Relaxed structures from a DFT study of the reaction Cl* + H* → HCl(g) (recombinative desorption) at an atom of a step's edge and a top atom bonded to it (Si-Cl and C-H) on otherwise H-covered 4H-SiC(000-1) with bilayer steps

They can include metastable forms and reference structures, such as a clean host or a free molecule. Learned potentials proposed many of the starting structures, and made any amorphous part.

A slab (C80ClH71Si80), relaxed in r2SCAN+rVV10 with the first 96 atoms held:
232
Lattice="12.2996 0 0 0 21.3035 0 0 0 22.5" pbc="T T F"
H 0 0 6
H 3.075 0 6
H 6.15 0 6
H 9.225 0 6
H 1.537 2.663 6
H 4.612 2.663 6
H 7.687 2.663 6
H 10.762 2.663 6
H 0 5.326 6
H 3.075 5.326 6
H 6.15 5.326 6
H 9.225 5.326 6
H 1.537 7.989 6
H 4.612 7.989 6
H 7.687 7.989 6
H 10.762 7.989 6
H 0 10.652 6
H 3.075 10.652 6
H 6.15 10.652 6
H 9.225 10.652 6
H 1.537 13.315 6
H 4.612 13.315 6
H 7.687 13.315 6
H 10.762 13.315 6
H 0 15.978 6
H 3.075 15.978 6
H 6.15 15.978 6
H 9.225 15.978 6
H 1.537 18.641 6
H 4.612 18.641 6
H 7.687 18.641 6
H 10.762 18.641 6
Si 0 0 7.49
Si 3.075 0 7.49
Si 6.15 0 7.49
Si 9.225 0 7.49
Si 1.537 2.663 7.49
Si 4.612 2.663 7.49
Si 7.687 2.663 7.49
Si 10.762 2.663 7.49
Si 0 5.326 7.49
Si 3.075 5.326 7.49
Si 6.15 5.326 7.49
Si 9.225 5.326 7.49
Si 1.537 7.989 7.49
Si 4.612 7.989 7.49
Si 7.687 7.989 7.49
Si 10.762 7.989 7.49
Si 0 10.652 7.49
Si 3.075 10.652 7.49
Si 6.15 10.652 7.49
Si 9.225 10.652 7.49
Si 1.537 13.315 7.49
Si 4.612 13.315 7.49
Si 7.687 13.315 7.49
Si 10.762 13.315 7.49
Si 0 15.978 7.49
Si 3.075 15.978 7.49
Si 6.15 15.978 7.49
Si 9.225 15.978 7.49
Si 1.537 18.641 7.49
Si 4.612 18.641 7.49
Si 7.687 18.641 7.49
Si 10.762 18.641 7.49
C 0 1.775 8.117
C 3.075 1.775 8.117
C 6.15 1.775 8.117
C 9.225 1.775 8.117
C 1.537 4.438 8.117
C 4.612 4.438 8.117
C 7.687 4.438 8.117
C 10.762 4.438 8.117
C 0 7.101 8.117
C 3.075 7.101 8.117
C 6.15 7.101 8.117
C 9.225 7.101 8.117
C 1.537 9.764 8.117
C 4.612 9.764 8.117
C 7.687 9.764 8.117
C 10.762 9.764 8.117
C 0 12.427 8.117
C 3.075 12.427 8.117
C 6.15 12.427 8.117
C 9.225 12.427 8.117
C 1.537 15.09 8.117
C 4.612 15.09 8.117
C 7.687 15.09 8.117
C 10.762 15.09 8.117
C 0 17.753 8.117
C 3.075 17.753 8.117
C 6.15 17.753 8.117
C 9.225 17.753 8.117
C 1.537 20.416 8.117
C 4.612 20.416 8.117
C 7.687 20.416 8.117
C 10.762 20.416 8.117
Si 0 1.779 10.002
Si 3.075 1.779 10.003
Si 6.15 1.78 10.003
Si 9.225 1.779 10.002
Si 1.537 4.441 9.999
Si 4.611 4.439 9.996
Si 7.689 4.439 9.996
Si 10.762 4.441 9.999
Si 0 7.103 10
Si 3.074 7.101 9.998
Si 6.15 7.091 10.004
Si 9.226 7.101 9.998
Si 1.537 9.761 9.999
Si 4.61 9.757 10.005
Si 7.69 9.757 10.005
Si 10.763 9.761 9.999
Si 0 12.424 9.998
Si 3.074 12.423 9.998
Si 6.15 12.424 9.997
Si 9.225 12.423 9.998
Si 1.537 15.09 10.008
Si 4.612 15.09 10.008
Si 7.687 15.09 10.008
Si 10.762 15.09 10.008
Si 0 17.748 10.014
Si 3.075 17.748 10.014
Si 6.15 17.748 10.014
Si 9.225 17.748 10.014
Si 1.538 20.423 9.986
Si 4.613 20.423 9.986
Si 7.687 20.423 9.986
Si 10.762 20.423 9.986
C 1.537 0.888 10.591
C 4.612 0.889 10.591
C 7.687 0.889 10.591
C 10.763 0.889 10.591
C 0 3.555 10.591
C 3.074 3.554 10.591
C 6.15 3.556 10.591
C 9.225 3.553 10.591
C 1.537 6.216 10.583
C 4.606 6.212 10.574
C 7.694 6.212 10.574
C 10.763 6.216 10.583
C 0 8.875 10.632
C 3.073 8.874 10.632
C 9.226 8.874 10.632
C 1.538 11.534 10.63
C 4.613 11.533 10.628
C 7.686 11.533 10.628
C 10.762 11.534 10.63
C 0 14.196 10.628
C 3.075 14.196 10.628
C 6.15 14.196 10.628
C 9.224 14.195 10.628
C 0 19.537 10.567
C 3.075 19.537 10.567
C 6.15 19.537 10.567
C 9.225 19.537 10.567
C 6.15 8.859 10.664
C 1.537 16.867 10.663
C 4.613 16.867 10.664
C 7.687 16.867 10.664
C 10.762 16.867 10.663
H 1.537 0.883 11.692
H 4.612 0.883 11.692
H 7.687 0.884 11.692
H 10.762 0.883 11.692
H 0 3.558 11.692
H 3.077 3.559 11.692
H 6.15 3.564 11.692
H 9.223 3.558 11.692
H 1.539 6.201 11.682
H 4.602 6.191 11.671
H 7.698 6.191 11.671
H 10.761 6.2 11.682
H 0 19.585 11.661
H 3.075 19.585 11.661
H 6.15 19.585 11.661
H 9.225 19.585 11.661
Si 0 8.873 12.513
Si 3.068 8.87 12.512
Si 6.15 8.915 12.542
Si 9.231 8.87 12.512
Si 1.536 11.522 12.52
Si 4.609 11.529 12.517
Si 7.69 11.529 12.516
Si 10.764 11.522 12.52
Si 0 14.178 12.516
Si 3.074 14.179 12.516
Si 6.15 14.179 12.516
Si 9.225 14.179 12.516
Si 1.537 16.847 12.564
Si 4.612 16.847 12.564
Si 7.687 16.847 12.564
Si 10.762 16.847 12.564
H 0 7.473 13.041
H 3.059 7.473 13.038
H 9.241 7.473 13.038
C 1.536 9.744 13.121
C 4.605 9.749 13.124
C 7.695 9.749 13.124
C 10.763 9.744 13.121
C 0 12.404 13.116
C 3.073 12.404 13.116
C 6.15 12.403 13.115
C 9.227 12.404 13.116
C 1.537 15.055 13.115
C 4.612 15.054 13.115
C 7.687 15.054 13.115
C 10.762 15.055 13.114
C 0 17.605 13.312
C 3.075 17.604 13.312
C 6.15 17.605 13.313
C 9.225 17.605 13.312
H 0 18.696 13.299
H 3.075 18.695 13.3
H 6.149 18.695 13.299
H 9.224 18.696 13.299
Cl 6.15 7.062 13.564
H 1.537 9.743 14.22
H 10.763 9.743 14.22
H 4.6 9.753 14.223
H 7.698 9.754 14.223
H 0 12.41 14.217
H 3.075 12.41 14.217
H 6.15 12.409 14.216
H 9.224 12.41 14.217
H 1.537 15.043 14.216
H 4.612 15.042 14.216
H 7.688 15.042 14.216
H 10.762 15.042 14.215
H 0 17.306 14.369
H 3.074 17.305 14.369
H 6.149 17.306 14.37
H 9.225 17.306 14.369
